Relaxed point defects in ScNb2O6 (P21/c)

Each is one defect in a periodic cell, named by the atoms that it adds and removes. Nearby atoms may have rearranged, and its site needn't be the most stable one. Unless it was free, the lattice is the bulk crystal's, which may come from another functional.

Nb in place of one Sc atom (Nb17O48Sc7, charge -2, atomic moments summing to 1.8 μB), loosely relaxed in r2SCAN:
72
Lattice="0 9.6789 0 -4.8291 0 -9.1798 -9.6647 4.8395 0.0034" pbc="T T T"
O -5.845 3.737 -9.161
O -10.57 3.967 -9.176
O -13.465 5.932 -9.168
Sc -7.322 2.354 -9.075
Sc -7.348 7.194 -9.074
O -13.422 10.734 -9.136
Nb -4.888 4.88 -7.791
Nb -4.867 9.673 -7.835
O -6.256 1.347 -7.602
O -8.25 3.397 -7.57
Nb -9.628 4.767 -7.612
O -6.277 6.198 -7.589
O -11.088 6.361 -7.596
O -8.283 8.233 -7.554
O -13.01 8.269 -7.615
Nb -9.634 9.635 -7.576
O -11.1 11.161 -7.587
O -13.037 13.065 -7.606
O -3.804 0.948 -6.186
O -5.746 3.759 -6.163
O -10.691 3.95 -6.202
O -8.719 5.849 -6.19
Nb -12.161 7.218 -6.219
O -5.769 8.562 -6.199
O -10.683 8.782 -6.158
O -8.706 10.686 -6.198
Nb -12.176 12.013 -6.159
O -3.842 5.745 -6.063
Nb -7.18 2.441 -5.944
Nb -7.236 7.273 -5.921
Sc -4.777 9.573 -4.687
O -3.407 3.267 -4.574
O -8.336 3.471 -4.634
O -6.221 6.089 -4.603
O -11.169 6.418 -4.605
O -3.302 8.154 -4.583
O -8.291 8.377 -4.6
O -6.255 10.921 -4.591
O -11.109 11.285 -4.611
Sc -9.728 4.918 -4.543
Sc -9.728 9.771 -4.506
Nb -4.827 4.701 -4.435
Nb -7.319 12.037 -3.288
Nb -7.297 7.232 -3.246
O -3.719 5.832 -3.149
Nb -2.298 2.425 -2.969
O -8.717 5.898 -3.002
Nb -2.33 7.329 -2.972
O -5.763 8.649 -3.003
O -10.705 8.726 -3.004
O -3.818 10.584 -3.013
O -8.748 10.743 -2.965
O -10.658 13.602 -3.005
O -5.909 3.713 -2.912
Nb -4.839 4.889 -1.682
O -1.462 1.429 -1.558
O -3.4 3.341 -1.621
O -6.208 6.292 -1.647
O -1.456 6.265 -1.552
O -3.406 8.179 -1.577
O -8.233 8.317 -1.602
Nb -4.882 9.727 -1.612
O -6.253 11.075 -1.604
O -8.238 13.115 -1.562
Nb -9.579 4.772 -1.359
Nb -9.62 9.66 -1.329
Sc -7.16 7.307 -0.117
Sc -7.142 12.153 -0.081
O -3.923 5.73 0.001
O -1.09 8.631 -0.031
O -5.729 8.782 -0.002
O -3.929 10.567 -0.009

Nb in place of one Sc atom (Nb17O48Sc7, charge -4), loosely relaxed in r2SCAN:
72
Lattice="0 9.6789 0 -4.8291 0 -9.1798 -9.6647 4.8395 0.0034" pbc="T T T"
O -5.856 3.745 -9.151
O -13.451 5.939 -9.175
Sc -7.303 2.343 -9.085
Sc -7.334 7.192 -9.052
O -13.431 10.768 -9.134
Nb -4.853 4.863 -7.787
Nb -4.855 9.677 -7.843
O -6.24 1.365 -7.594
O -8.25 3.38 -7.581
Nb -9.625 4.773 -7.628
O -6.262 6.203 -7.577
O -11.075 6.35 -7.634
O -8.283 8.232 -7.552
O -12.995 8.268 -7.603
Nb -9.645 9.65 -7.579
O -11.105 11.162 -7.602
O -13.033 13.071 -7.62
O -3.795 0.933 -6.191
O -5.752 3.766 -6.155
O -10.688 3.953 -6.204
O -8.718 5.848 -6.202
Nb -12.117 7.184 -6.201
O -5.755 8.576 -6.213
O -10.668 8.782 -6.154
O -8.709 10.694 -6.198
Nb -12.161 12.033 -6.163
O -3.831 5.755 -6.057
Nb -7.184 2.446 -5.949
Nb -7.246 7.276 -5.92
Sc -4.793 9.563 -4.697
O -3.407 3.267 -4.622
O -8.333 3.481 -4.631
O -6.196 6.109 -4.602
O -11.137 6.425 -4.605
O -3.303 8.164 -4.58
O -8.291 8.402 -4.61
O -6.261 10.921 -4.594
O -11.097 11.302 -4.613
Sc -9.716 4.932 -4.541
Sc -9.727 9.779 -4.502
Nb -4.824 4.72 -4.431
Nb -7.292 7.242 -3.262
Nb -7.316 12.044 -3.284
O -3.711 5.858 -3.153
Nb -2.368 2.484 -2.984
O -8.725 5.903 -3
Nb -2.329 7.334 -2.968
O -5.762 8.662 -3.002
O -10.728 8.762 -3.007
O -3.833 10.616 -3.032
O -8.744 10.738 -2.962
O -10.655 13.617 -3.013
O -5.906 3.709 -2.914
Nb -4.837 4.897 -1.702
O -6.208 6.312 -1.661
O -1.469 1.447 -1.606
O -3.397 3.352 -1.551
O -3.401 8.198 -1.572
O -8.239 8.316 -1.609
Nb -4.865 9.727 -1.614
O -6.255 11.084 -1.601
O -8.257 13.117 -1.577
O -1.445 6.284 -1.543
Nb -9.603 4.799 -1.369
Nb -9.619 9.664 -1.315
Sc -7.162 7.318 -0.117
Sc -7.149 12.172 -0.1
O -5.747 3.978 -0.012
O -3.914 5.74 -0.009
O -1.105 8.646 -0.039
O -5.727 8.786 -0.011
O -3.912 10.565 -0.01

Nb in place of one Sc atom (Nb17O48Sc7, charge +5, atomic moments summing to 0.9 μB), loosely relaxed in r2SCAN:
72
Lattice="0 9.6789 0 -4.8291 0 -9.1798 -9.6647 4.8395 0.0034" pbc="T T T"
O -5.756 3.891 -9.165
O -13.593 5.762 -9.165
Sc -7.265 7.257 -9.15
O -13.529 10.622 -9.152
O -8.744 10.578 -9.166
Sc -7.219 2.402 -9.143
Nb -9.518 4.82 -7.725
O -6.236 6.264 -7.666
Nb -4.892 9.647 -7.726
O -6.303 1.35 -7.56
O -8.242 3.37 -7.602
O -11.107 6.326 -7.607
O -13.064 8.237 -7.558
Nb -9.664 9.494 -7.615
O -11.07 11.177 -7.585
O -13.044 13.083 -7.572
O -8.206 8.245 -7.547
Nb -4.871 4.89 -7.435
O -3.872 0.952 -6.217
O -10.617 3.978 -6.225
O -8.629 5.815 -6.234
Nb -12.124 7.151 -6.208
O -5.754 8.624 -6.171
O -10.702 8.736 -6.187
O -8.764 10.621 -6.18
Nb -11.947 12.157 -6.17
O -5.902 3.73 -6.136
O -3.743 5.902 -6.072
Nb -7.343 2.289 -6.033
Nb -7.136 7.219 -5.986
Nb -4.809 4.778 -4.734
O -3.403 3.347 -4.591
O -8.239 3.404 -4.587
Sc -9.687 4.932 -4.643
O -11.196 6.404 -4.599
O -8.322 8.194 -4.65
O -3.258 8.224 -4.577
Sc -4.752 9.651 -4.597
O -6.284 11.082 -4.58
O -11.105 11.271 -4.585
Sc -9.753 9.683 -4.54
O -6.263 6.129 -4.419
Nb -7.208 7.395 -3.191
Nb -7.35 12.01 -3.159
O -3.816 5.795 -3.059
Nb -2.351 2.514 -2.983
O -5.822 3.765 -3.03
O -8.71 5.864 -2.988
Nb -2.44 7.281 -3.025
O -10.683 8.745 -2.955
O -5.785 8.705 -3.002
O -8.721 10.644 -2.98
O -3.86 10.642 -2.987
O -10.613 13.6 -2.989
Nb -4.961 4.862 -1.674
O -1.464 1.462 -1.61
O -3.407 3.375 -1.595
Nb -9.566 4.826 -1.624
O -6.277 6.27 -1.615
O -1.424 6.314 -1.6
O -3.389 8.229 -1.618
O -8.25 8.289 -1.608
O -6.288 11.102 -1.586
O -8.216 13.097 -1.589
Nb -4.816 9.831 -1.529
Nb -9.638 9.695 -1.343
O -3.915 5.771 -0.057
Sc -7.279 7.297 -0.069
O -5.738 3.955 -0.032
O -5.751 8.752 -0.011
O -0.926 8.765 -0.03
Sc -7.222 12.124 -0.013

Nb in place of one Sc atom (Nb17O48Sc7, charge -1, atomic moments summing to 0.9 μB), loosely relaxed in r2SCAN:
72
Lattice="0 9.6789 0 -4.8291 0 -9.1798 -9.6647 4.8395 0.0034" pbc="T T T"
O -5.836 3.728 -9.17
O -10.569 3.968 -9.17
O -8.751 5.731 -9.172
O -13.47 5.935 -9.168
Sc -7.32 2.35 -9.079
Sc -7.347 7.196 -9.084
O -13.418 10.722 -9.138
Nb -4.899 4.878 -7.796
Nb -4.871 9.681 -7.831
O -6.262 1.347 -7.6
O -8.239 3.402 -7.571
Nb -9.618 4.758 -7.601
O -6.281 6.193 -7.591
O -11.095 6.362 -7.592
O -8.279 8.236 -7.554
O -13.02 8.268 -7.616
Nb -9.625 9.623 -7.581
O -11.099 11.169 -7.573
O -13.039 13.066 -7.59
O -3.808 0.961 -6.184
O -5.748 3.756 -6.154
O -10.687 3.939 -6.201
O -8.726 5.853 -6.191
Nb -12.161 7.219 -6.229
O -5.772 8.568 -6.198
O -10.682 8.781 -6.162
O -8.709 10.685 -6.202
Nb -12.192 11.999 -6.162
O -3.838 5.742 -6.07
Nb -7.184 2.439 -5.941
Nb -7.227 7.279 -5.932
Sc -4.77 9.579 -4.685
O -3.403 3.298 -4.58
O -8.333 3.478 -4.632
O -6.189 6.097 -4.644
O -11.187 6.419 -4.598
O -3.292 8.157 -4.59
O -8.276 8.367 -4.592
O -6.251 10.93 -4.588
O -11.114 11.277 -4.605
Sc -9.732 4.924 -4.548
Sc -9.724 9.763 -4.515
Nb -4.839 4.688 -4.416
Nb -7.33 12.03 -3.287
Nb -7.288 7.217 -3.248
O -3.73 5.84 -3.139
Nb -2.298 2.434 -2.967
O -8.696 5.891 -3.002
Nb -2.311 7.33 -2.971
O -5.756 8.641 -3.003
O -10.705 8.726 -3.007
O -3.829 10.593 -3.011
O -8.752 10.744 -2.969
O -10.672 13.605 -3.01
O -5.913 3.722 -2.908
Nb -4.841 4.897 -1.658
O -1.463 1.43 -1.57
O -3.413 3.343 -1.618
O -6.216 6.276 -1.626
O -1.453 6.263 -1.559
O -3.403 8.174 -1.59
O -8.227 8.316 -1.615
Nb -4.89 9.735 -1.617
O -6.255 11.076 -1.605
O -8.241 13.113 -1.558
Nb -9.574 4.771 -1.352
Nb -9.613 9.652 -1.333
Sc -7.167 7.313 -0.116
Sc -7.143 12.156 -0.073
O -1.085 8.629 -0.026
O -5.735 8.789 0.001
O -3.93 10.561 -0.014

Nb in place of one Sc atom (Nb17O48Sc7, charge -3, atomic moments summing to 0.9 μB), loosely relaxed in r2SCAN:
72
Lattice="0 9.6789 0 -4.8291 0 -9.1798 -9.6647 4.8395 0.0034" pbc="T T T"
O -5.856 3.751 -9.151
O -13.45 5.934 -9.171
Sc -7.312 2.347 -9.089
O -13.435 10.75 -9.135
Sc -7.334 7.198 -9.048
Nb -4.868 4.866 -7.776
Nb -4.853 9.681 -7.832
O -6.257 1.356 -7.603
O -8.249 3.397 -7.585
Nb -9.624 4.778 -7.636
O -6.262 6.191 -7.574
O -11.085 6.362 -7.627
O -13.007 8.271 -7.621
Nb -9.641 9.642 -7.583
O -11.098 11.168 -7.603
O -13.03 13.071 -7.617
O -8.284 8.24 -7.548
O -3.805 0.956 -6.192
O -5.758 3.75 -6.158
O -10.687 3.956 -6.209
O -8.722 5.85 -6.208
Nb -12.123 7.21 -6.213
O -5.752 8.573 -6.204
O -10.685 8.798 -6.155
O -8.718 10.699 -6.195
Nb -12.158 12.035 -6.164
O -3.825 5.76 -6.071
Nb -7.196 2.438 -5.958
Nb -7.234 7.278 -5.914
Sc -4.778 9.578 -4.698
O -3.409 3.256 -4.58
O -8.331 3.474 -4.635
O -6.203 6.087 -4.596
O -11.16 6.42 -4.612
O -3.284 8.173 -4.581
O -8.296 8.405 -4.61
O -6.258 10.933 -4.6
O -11.09 11.314 -4.611
Sc -9.718 4.936 -4.549
Sc -9.735 9.772 -4.503
Nb -4.81 4.73 -4.432
Nb -7.299 7.246 -3.273
Nb -7.323 12.028 -3.284
O -3.688 5.857 -3.136
Nb -2.332 2.453 -2.981
O -8.723 5.899 -3.001
Nb -2.315 7.339 -2.963
O -5.751 8.662 -3.004
O -10.711 8.753 -3
O -3.825 10.601 -3.025
O -8.752 10.737 -2.954
O -10.649 13.62 -3.011
O -5.924 3.705 -2.942
Nb -4.846 4.896 -1.705
O -6.208 6.306 -1.66
O -1.462 1.441 -1.572
O -3.413 3.336 -1.59
O -3.389 8.199 -1.567
O -8.241 8.328 -1.604
Nb -4.869 9.724 -1.624
O -6.254 11.081 -1.608
O -8.254 13.117 -1.576
O -1.443 6.288 -1.532
Nb -9.588 4.796 -1.364
Nb -9.625 9.661 -1.322
Sc -7.163 7.314 -0.127
Sc -7.147 12.166 -0.099
O -5.751 3.974 -0.005
O -3.908 5.737 -0.013
O -1.093 8.646 -0.03
O -5.733 8.79 -0.005
O -3.927 10.57 -0.006

Nb in place of one O atom (Nb17O47Sc8, charge +1), loosely relaxed in r2SCAN:
72
Lattice="0 9.6789 0 -4.8291 0 -9.1798 -9.6647 4.8395 0.0034" pbc="T T T"
O -10.498 3.901 -9.169
O -10.572 8.809 -9.161
O -8.736 10.49 -9.173
Sc -7.596 2.448 -9.125
Nb -14.424 7.233 -9.141
Sc -7.248 7.204 -9.102
O -6.154 1.526 -7.764
Nb -4.895 4.873 -7.835
Nb -4.753 9.646 -7.774
O -13.057 8.195 -7.726
Nb -9.609 4.752 -7.576
O -6.309 6.238 -7.575
O -8.307 8.158 -7.603
O -11.042 11.174 -7.597
O -12.968 13.113 -7.588
O -8.272 3.388 -7.462
O -11.036 6.308 -7.544
Nb -9.622 9.55 -7.514
Nb -12.271 7.108 -6.25
O -5.749 3.74 -6.181
O -10.685 3.928 -6.19
O -8.714 5.806 -6.151
O -3.766 5.772 -6.23
O -5.897 8.644 -6.197
O -10.707 8.754 -6.17
O -8.636 10.623 -6.203
Nb -12.087 11.969 -6.153
O -3.832 0.842 -6.018
Nb -7.233 7.233 -5.96
Nb -7.144 2.407 -5.929
Sc -4.746 4.761 -4.679
O -3.288 3.26 -4.618
O -8.313 3.392 -4.634
O -6.127 6.237 -4.588
O -11.169 6.34 -4.645
O -3.363 8.049 -4.59
O -8.265 8.339 -4.598
Sc -4.868 9.443 -4.622
O -11.091 11.261 -4.594
Sc -9.718 4.845 -4.541
Sc -9.677 9.756 -4.471
O -6.198 10.965 -4.544
Nb -7.3 7.174 -3.254
Nb -7.239 12.083 -3.225
Nb -2.276 2.389 -3.09
O -5.76 3.817 -3.073
O -8.714 5.87 -3.059
O -3.759 5.691 -3.023
Nb -2.349 7.363 -2.964
O -10.673 8.677 -2.99
O -3.735 10.506 -2.975
O -8.617 10.702 -2.96
O -10.742 13.638 -2.957
O -5.841 8.643 -2.898
O -3.498 3.236 -1.708
O -6.228 6.117 -1.723
Nb -4.762 4.822 -1.639
O -1.428 6.315 -1.621
O -3.446 8.123 -1.579
Nb -4.863 9.765 -1.582
O -6.176 11.151 -1.592
O -8.117 13.198 -1.595
O -1.323 1.612 -1.44
Nb -9.513 4.81 -1.367
O -8.239 8.117 -1.428
Nb -9.622 9.638 -1.355
Sc -6.802 7.155 -0.143
Sc -7.173 12.151 -0.051
O -1.381 3.999 -0.04
O -3.942 5.729 -0.032
O -0.998 8.69 -0.015
O -8.673 10.779 0.002

Nb in place of one O atom (Nb17O47Sc8, charge +3), loosely relaxed in r2SCAN:
72
Lattice="0 9.6789 0 -4.8291 0 -9.1798 -9.6647 4.8395 0.0034" pbc="T T T"
Sc -7.667 2.519 -9.158
O -10.525 3.922 -9.175
O -5.871 8.649 -9.172
Nb -4.735 9.653 -7.851
O -6.216 1.607 -7.8
Nb -4.823 4.816 -7.837
O -13.038 8.057 -7.76
O -6.267 6.291 -7.566
O -8.278 8.143 -7.577
Nb -9.639 9.624 -7.578
O -11.021 11.143 -7.605
Nb -9.626 4.796 -7.527
O -13.002 13.082 -7.494
O -8.29 3.325 -7.427
O -11.035 6.25 -7.449
O -5.752 3.776 -6.18
O -3.746 5.73 -6.201
Nb -7.132 7.281 -6.169
O -10.688 8.746 -6.191
O -5.876 8.716 -6.18
O -8.595 10.551 -6.203
Nb -12.095 11.97 -6.151
O -3.891 1.033 -6.146
Nb -7.067 2.364 -6.091
O -10.627 3.861 -6.145
O -8.662 5.762 -6.144
Nb -12.205 7.236 -6.114
Sc -4.814 4.838 -4.651
Sc -4.79 9.587 -4.657
O -8.132 3.285 -4.641
O -11.167 6.293 -4.621
O -6.319 6.345 -4.574
O -3.358 8.094 -4.612
O -8.178 8.166 -4.602
O -6.258 11.114 -4.574
O -11.1 11.188 -4.566
O -3.272 3.332 -4.548
Sc -9.622 4.779 -4.523
Sc -9.657 9.692 -4.525
Nb -2.241 2.366 -3.053
O -5.794 3.85 -3.056
Nb -7.368 7.235 -3.083
O -3.832 5.741 -3.022
O -8.712 5.862 -3.012
Nb -2.32 7.348 -3.031
O -10.598 8.627 -3.004
O -5.859 8.718 -2.973
O -3.767 10.533 -2.983
O -8.596 10.612 -2.998
Nb -7.287 12.027 -3.037
O -10.717 13.602 -2.989
O -3.481 3.282 -1.747
O -6.229 6.202 -1.73
O -8.187 13.095 -1.673
Nb -4.793 4.803 -1.647
O -1.44 6.3 -1.647
O -3.452 8.134 -1.609
Nb -4.849 9.681 -1.6
O -6.199 11.14 -1.588
O -1.378 1.594 -1.411
O -8.199 8.057 -1.42
Nb -9.656 9.655 -1.359
Nb -9.563 4.815 -1.295
O -1.415 4.049 -0.014
O -3.957 5.717 -0.009
Sc -6.799 7.053 -0.015
Sc -2.467 7.175 -0.019
Nb -9.626 7.318 -0.009
O -5.722 8.736 0.001
O -3.926 10.504 -0.002
O -8.668 10.769 -0.004
Sc -7.211 12.219 0.002

Nb in place of one O atom (Nb17O47Sc8, charge +5), loosely relaxed in r2SCAN:
72
Lattice="0 9.6789 0 -4.8291 0 -9.1798 -9.6647 4.8395 0.0034" pbc="T T T"
O -10.581 4.036 -9.169
O -13.651 6.039 -9.164
Sc -12.11 7.415 -9.162
Sc -7.53 7.696 -9.168
O -10.621 8.83 -9.166
O -13.493 10.758 -9.157
O -8.078 3.382 -7.782
Nb -4.889 4.847 -7.834
O -6.575 6.239 -7.789
Nb -4.702 9.599 -7.782
Nb -9.827 4.905 -7.564
O -11.076 6.375 -7.621
O -11.101 11.166 -7.583
O -12.949 13.111 -7.56
O -13.024 8.293 -7.501
Nb -9.747 9.667 -7.548
O -6.253 1.305 -7.392
O -8.32 8.253 -7.413
O -3.775 0.941 -6.189
Nb -7.241 2.502 -6.216
O -5.866 3.872 -6.182
O -8.695 5.761 -6.169
O -3.908 5.894 -6.192
O -5.725 8.509 -6.249
O -8.779 10.734 -6.192
O -10.524 3.777 -6.146
Nb -7.144 7.199 -6.114
Nb -12.198 7.252 -6.091
O -10.649 8.735 -6.128
Nb -12.147 11.981 -6.104
Sc -4.844 9.646 -4.671
O -3.353 3.333 -4.586
O -8.111 3.359 -4.582
Sc -4.847 4.814 -4.648
O -6.339 6.323 -4.556
O -11.148 6.355 -4.58
O -8.156 8.169 -4.612
O -3.271 8.205 -4.572
O -11.215 11.106 -4.568
O -6.362 11.136 -4.633
Sc -9.667 4.846 -4.52
Sc -9.63 9.691 -4.52
Nb -7.278 11.997 -3.131
Nb -2.326 2.481 -3.01
O -5.706 3.761 -2.99
O -8.607 5.802 -2.982
O -3.886 5.774 -2.998
Nb -7.372 7.292 -3.032
Nb -2.331 7.297 -3.05
O -10.673 8.723 -3.004
O -5.819 8.727 -3.044
O -8.716 10.748 -2.967
O -3.935 10.699 -3.009
O -10.553 13.38 -2.934
O -1.4 1.295 -1.8
O -3.515 8.225 -1.741
Nb -4.961 4.935 -1.625
O -8.195 8.314 -1.643
Nb -4.906 9.738 -1.635
O -6.275 11.149 -1.584
O -8.116 13.104 -1.609
O -6.26 6.373 -1.54
O -3.226 3.367 -1.425
Nb -9.491 4.753 -1.38
O -1.725 6.263 -1.4
Nb -9.738 9.722 -1.331
Sc -2.219 1.866 -0.016
O -0.829 3.424 -0.007
Nb -2.429 4.793 -0.016
O -1.182 8.966 -0.012
O -3.849 10.368 -0.014
Sc -7.167 12.144 -0.007

Nb in place of one O atom (Nb17O47Sc8, charge +7), loosely relaxed in r2SCAN:
72
Lattice="0 9.6789 0 -4.8291 0 -9.1798 -9.6647 4.8395 0.0034" pbc="T T T"
O -13.586 5.781 -9.166
Sc -12.138 7.37 -9.166
Sc -7.409 7.752 -9.176
O -10.639 8.805 -9.161
O -8.674 10.374 -9.165
O -13.472 10.698 -9.175
O -8.065 3.393 -7.771
Nb -4.874 4.842 -7.824
O -6.551 6.248 -7.778
Nb -9.839 4.896 -7.614
O -11.094 6.354 -7.622
Nb -4.774 9.646 -7.593
O -11.118 11.151 -7.573
O -12.972 13.121 -7.583
O -13.039 8.255 -7.511
Nb -9.734 9.705 -7.54
O -6.27 1.303 -7.409
O -8.29 8.27 -7.435
O -3.83 0.954 -6.187
Nb -7.262 2.543 -6.167
O -10.533 3.772 -6.195
O -5.859 3.865 -6.198
O -8.7 5.778 -6.184
O -3.917 5.899 -6.192
O -5.716 8.566 -6.223
O -8.777 10.727 -6.191
Nb -7.208 7.157 -6.132
Nb -12.125 7.309 -6.086
O -10.649 8.717 -6.126
Nb -12.183 12.02 -6.115
Sc -4.854 4.819 -4.653
O -3.362 3.326 -4.598
O -8.131 3.368 -4.578
Sc -9.716 4.826 -4.603
O -11.188 6.331 -4.582
O -6.349 6.332 -4.572
O -8.171 8.173 -4.619
O -3.266 8.219 -4.559
Sc -4.807 9.691 -4.564
O -11.205 11.141 -4.576
O -6.363 11.15 -4.632
Sc -9.645 9.703 -4.506
Nb -7.317 7.358 -3.064
Nb -7.277 11.988 -3.117
Nb -2.373 2.482 -3.004
O -5.706 3.767 -2.997
O -8.675 5.811 -3.017
O -3.874 5.797 -3.007
Nb -2.352 7.253 -3.048
O -10.692 8.712 -3.011
O -5.828 8.719 -3.021
O -8.719 10.747 -2.959
O -3.944 10.709 -2.957
O -10.542 13.416 -2.924
O -1.421 1.294 -1.771
O -3.488 8.254 -1.722
Nb -9.485 4.817 -1.555
Nb -4.976 4.935 -1.643
O -6.296 6.347 -1.569
O -8.216 8.266 -1.645
Nb -4.909 9.715 -1.552
O -6.278 11.142 -1.587
O -8.118 13.127 -1.603
O -3.218 3.382 -1.42
O -1.712 6.269 -1.403
Nb -9.741 9.707 -1.359
Sc -2.235 1.927 -0.007
O -0.8 3.431 -0.004
O -5.743 4.018 -0.016
Nb -2.416 4.806 -0.011
O -0.918 8.864 -0.008
Sc -7.187 12.128 -0.004

Nb in place of one O atom (Nb17O47Sc8, charge -1), loosely relaxed in r2SCAN:
72
Lattice="0 9.6789 0 -4.8291 0 -9.1798 -9.6647 4.8395 0.0034" pbc="T T T"
O -5.603 3.423 -9.161
Sc -11.867 7.204 -9.162
Sc -7.669 7.625 -9.153
O -10.473 8.703 -9.171
Sc -7.182 2.033 -9.076
O -13.455 10.693 -9.136
O -8.077 3.481 -7.758
Nb -9.633 4.931 -7.825
Nb -4.876 4.856 -7.789
Nb -4.804 9.619 -7.837
O -6.477 6.294 -7.75
O -12.994 8.266 -7.616
O -11.147 11.12 -7.644
O -13.049 13.07 -7.628
O -6.221 1.279 -7.479
Nb -9.76 9.7 -7.524
O -11.067 6.344 -7.42
O -8.312 8.303 -7.392
O -3.829 0.96 -6.159
O -10.692 3.799 -6.224
O -3.877 5.878 -6.16
Nb -12.246 7.263 -6.161
O -5.742 8.5 -6.24
O -8.755 10.743 -6.218
Nb -12.091 12.095 -6.155
O -5.786 3.854 -6.135
O -8.639 5.821 -6.127
Nb -7.211 7.179 -6.052
O -10.669 8.776 -6.104
Nb -7.153 2.496 -5.991
Sc -9.785 4.837 -4.658
Sc -4.853 9.555 -4.706
O -8.368 3.405 -4.641
O -8.15 8.23 -4.596
O -3.298 8.178 -4.587
O -6.33 10.931 -4.649
O -11.157 11.163 -4.606
O -3.348 3.348 -4.546
Sc -4.801 4.882 -4.531
O -6.32 6.334 -4.528
O -11.211 6.367 -4.534
Sc -9.578 9.77 -4.477
Nb -7.206 12.161 -3.285
O -8.768 5.878 -3.051
Nb -2.322 2.48 -3.013
O -5.793 3.778 -3.026
O -3.771 5.8 -3.015
Nb -7.426 7.237 -2.975
Nb -2.366 7.248 -3.048
O -10.63 8.708 -3.015
O -5.819 8.711 -3.021
O -3.912 10.704 -3.005
O -8.679 10.752 -2.969
O -10.643 13.463 -2.995
O -3.479 8.268 -1.758
O -1.473 1.347 -1.663
O -6.28 6.293 -1.71
Nb -4.947 9.772 -1.656
O -6.287 11.108 -1.574
O -8.228 13.146 -1.628
O -8.155 8.267 -1.512
O -3.235 3.431 -1.43
Nb -9.599 4.757 -1.387
O -1.599 6.301 -1.428
Nb -4.816 4.955 -1.35
Nb -9.681 9.699 -1.334
Sc -7.244 12.148 -0.106
O -5.823 3.851 0.001
Nb -2.348 4.864 -0.003
O -8.648 5.925 -0.011
O -1.169 8.732 -0.037
O -3.902 10.445 -0.004

Nb in place of one O atom (Nb17O47Sc8, charge +4, atomic moments summing to 0.9 μB), loosely relaxed in r2SCAN:
72
Lattice="0 9.6789 0 -4.8291 0 -9.1798 -9.6647 4.8395 0.0034" pbc="T T T"
Sc -7.672 2.512 -9.167
O -10.558 8.762 -9.176
Sc -12.01 12.181 -9.174
O -6.198 1.601 -7.784
Nb -4.821 4.814 -7.835
O -13.051 8.049 -7.751
Nb -4.727 9.625 -7.83
O -6.266 6.294 -7.561
O -8.28 8.138 -7.579
Nb -9.64 9.632 -7.568
O -11.022 11.147 -7.594
Nb -9.633 4.8 -7.537
O -11.05 6.25 -7.459
O -12.985 13.088 -7.522
O -8.293 3.326 -7.436
O -5.759 3.786 -6.182
O -10.629 3.862 -6.152
O -3.75 5.743 -6.209
Nb -7.15 7.283 -6.174
O -10.687 8.741 -6.19
O -5.877 8.712 -6.183
O -8.596 10.552 -6.2
O -3.876 1.007 -6.146
Nb -7.077 2.383 -6.107
O -8.667 5.758 -6.149
Nb -12.206 7.227 -6.111
Nb -12.093 11.969 -6.131
Sc -4.819 4.844 -4.651
O -8.128 3.278 -4.633
O -3.278 3.328 -4.55
O -11.166 6.296 -4.622
O -6.325 6.348 -4.576
O -3.358 8.098 -4.612
O -8.179 8.164 -4.593
Sc -4.802 9.584 -4.649
O -6.268 11.127 -4.583
O -11.1 11.193 -4.568
Sc -9.633 4.775 -4.535
Sc -9.65 9.692 -4.521
Nb -2.245 2.376 -3.054
O -5.794 3.855 -3.057
Nb -7.366 7.223 -3.087
O -3.837 5.749 -3.022
O -8.706 5.844 -3.022
Nb -2.332 7.345 -3.022
O -10.601 8.629 -3.003
O -5.862 8.718 -2.966
O -3.77 10.537 -2.985
O -8.597 10.621 -2.988
Nb -7.277 12.022 -3.041
O -10.719 13.599 -2.979
O -3.478 3.29 -1.747
O -6.24 6.204 -1.719
Nb -4.798 4.805 -1.647
O -1.437 6.3 -1.648
O -3.453 8.135 -1.601
Nb -4.837 9.678 -1.603
O -6.196 11.146 -1.594
O -8.16 13.099 -1.647
O -1.366 1.594 -1.419
O -8.212 8.054 -1.429
Nb -9.655 9.656 -1.357
Nb -9.556 4.798 -1.328
O -5.684 3.913 0.003
O -1.406 4.046 -0.013
O -3.957 5.719 -0.01
Sc -6.787 7.091 -0.014
Sc -2.461 7.172 -0.015
Nb -9.636 7.302 -0.008
O -1.053 8.684 -0.001
O -3.921 10.5 0.001
O -8.668 10.764 -0.001
